Relaxed point defects in CdAl2Se4 (I-42m)

Each is one defect in a periodic cell, named by the atoms that it adds and removes. Nearby atoms may have rearranged, and its site needn't be the most stable one. Unless it was free, the lattice is the bulk crystal's, which may come from another functional.

One Cd vacancy (Al18Cd8Se36, net moment 2 μB), relaxed in r2SCAN+rVV10:
62
Lattice="0 0 -11.8255 8.2058 -8.2058 -5.9127 -16.4116 0 11.8255" pbc="T T T"
Al 5.518 -8.179 -14.75
Se 6.926 -6.926 -13.252
Se 3.855 -3.855 -13.347
Cd 5.374 -5.374 -11.813
Se -1.504 -6.982 -10.309
Se 3.974 -6.984 -10.276
Se 1.517 -3.961 -10.258
Se -1.166 -1.166 -10.289
Al -2.714 -5.461 -8.888
Al 2.745 -5.492 -8.85
Al 0.027 -2.688 -8.837
Se -4.244 -6.689 -7.48
Se -1.222 -4.232 -7.462
Se -4.232 -1.222 -7.462
Se 7.04 -7.04 -7.449
Se 1.224 -6.702 -7.429
Se 4.351 -4.351 -7.434
Se 1.279 -1.279 -7.339
Cd -2.832 -2.832 -5.926
Cd 2.832 -2.832 -5.9
Se -1.279 -1.279 -4.486
Se -7.04 -7.04 -4.376
Se -1.224 -6.702 -4.396
Se -4.351 -4.351 -4.391
Se 1.222 -4.232 -4.364
Se -6.702 -1.224 -4.396
Se 4.244 -6.689 -4.346
Se -9.723 -4.244 -4.346
Al -2.745 -5.492 -2.975
Al -5.492 -2.745 -2.975
Al -0.027 -2.688 -2.988
Al -8.206 0 -2.956
Al -2.688 -0.027 -2.988
Al -8.232 -5.518 -2.925
Al 2.714 -5.461 -2.938
Al -10.95 -2.714 -2.938
Se -1.517 -3.961 -1.567
Se -3.961 -1.517 -1.567
Se -3.974 -6.984 -1.549
Se 1.504 -6.982 -1.516
Se -6.984 -3.974 -1.549
Se -9.429 -1.504 -1.516
Se 1.166 -1.166 -1.537
Cd -5.374 -5.374 -0.013
Cd 0 -5.441 0
Cd -10.97 0 0
Cd -5.441 0 0
Se -6.926 -6.926 1.426
Se -9.428 -3.974 1.549
Se -3.855 -3.855 1.521
Se -6.982 -1.504 1.516
Se -12.45 -1.517 1.567
Al -5.518 -8.179 2.925
Al -8.179 -5.518 2.925
Al -5.461 -2.714 2.938
Al -10.92 -2.745 2.975
Al -13.723 -0.027 2.988
Al -8.206 0 2.956
Se -6.689 -4.244 4.346
Se -9.71 -1.224 4.396
Cd -8.206 -2.765 5.913
Se -12.18 -1.222 7.462
